Relaxed crystal structures

InB5O8(OH)2 (C2), relaxed in r2SCAN:
{"group": "C2", "cell": {"a": 4.377, "b": 7.855, "c": 8.594, "beta": 104}, "sites": [["In", "2a", 0, 0.0009, 0], ["H", "4c", 0.2195, 0.4821, 0.4247], ["B", "2b", 0, 0.7451, 0.5], ["B", "4c", 0.0966, 0.6725, 0.2246], ["B", "4c", 0.113, 0.343, 0.22], ["O", "4c", 0.1403, 0.646, 0.3953], ["O", "4c", 0.1831, 0.5116, 0.1558], ["O", "4c", 0.2289, 0.3207, 0.819], ["O", "4c", 0.2395, 0.7075, 0.8501], ["O", "4c", 0.2466, 0.8525, 0.6037]]}

CsTaB2O6 (Cm), relaxed in r2SCAN:
{"group": "Cm", "cell": {"a": 9.861, "b": 7.615, "c": 3.901, "beta": 90.89}, "sites": [["Cs", "2a", 0.615, 0, 0.48], ["Ta", "2a", -0.0018, 0, -0.0068], ["B", "4b", 0.2873, 0.1624, 0.9735], ["O", "2a", 0.9952, 0, 0.4774], ["O", "2a", 0.3535, 0, 0.9689], ["O", "4b", 0.1506, 0.1752, 0.9821], ["O", "4b", 0.3652, 0.3085, 0.9691]]}

CsNbB2O6 (Cm), relaxed in r2SCAN:
{"group": "Cm", "cell": {"a": 9.841, "b": 7.595, "c": 3.988, "beta": 92.82}, "sites": [["Cs", "2a", 0.615, 0, 0.48], ["Nb", "2a", 0.9997, 0, 0.0157], ["B", "4b", 0.2886, 0.1626, 0.96], ["O", "2a", 0.9983, 0, 0.4654], ["O", "2a", 0.3546, 0, 0.9474], ["O", "4b", 0.1525, 0.1759, 0.9852], ["O", "4b", 0.3666, 0.3092, 0.9455]]}

RbTaB2O6 (Cm), relaxed in r2SCAN:
{"group": "Cm", "cell": {"a": 9.814, "b": 7.512, "c": 3.887, "beta": 97.34}, "sites": [["Rb", "2a", 0.612, 0, 0.48], ["Ta", "2a", 1.0046, 0, -0.0395], ["B", "4b", 0.2915, 0.1648, 0.9382], ["O", "2a", 1.0058, 0, 0.4416], ["O", "2a", 0.3573, 0, 0.9321], ["O", "4b", 0.158, 0.1811, 0.9858], ["O", "4b", 0.368, 0.3101, 0.8887]]}

CsTaB2O6 (Cm), relaxed in PBE0:
{"group": "Cm", "cell": {"a": 9.852, "b": 7.595, "c": 3.921, "beta": 90.98}, "sites": [["Cs", "2a", 0.615, 0, 0.48], ["Ta", "2a", 0.9994, 0, 0], ["B", "4b", 0.2884, 0.1625, 0.9707], ["O", "2a", 0.997, 0, 0.4742], ["O", "2a", 0.3543, 0, 0.9664], ["O", "4b", 0.1519, 0.1754, 0.9801], ["O", "4b", 0.3666, 0.3086, 0.9651]]}

CsTaB2O6 (R-3m), relaxed in r2SCAN:
{"group": "R-3m", "cell": {"a": 5.15, "c": 18.691}, "sites": [["Cs", "3a", 0, 0, 0], ["Ta", "3b", 0, 0, 0.5], ["B", "6c", 0, 0, 0.2264], ["O", "18h", 0.1534, 0.8466, 0.228]]}

CsTaB2O6 (P-62m), relaxed in r2SCAN:
{"group": "P-62m", "cell": {"a": 11.336, "c": 3.909}, "sites": [["Cs", "3f", 0.3479, 0, 0], ["Ta", "3g", 0.8087, 0, 0.5], ["B", "6k", 0.2365, 0.7112, 0.5], ["O", "3f", 0.7963, 0, 0], ["O", "3g", 0.1391, 0, 0.5], ["O", "6k", 0.1499, 0.757, 0.5], ["O", "6k", 0.1962, 0.5734, 0.5]]}
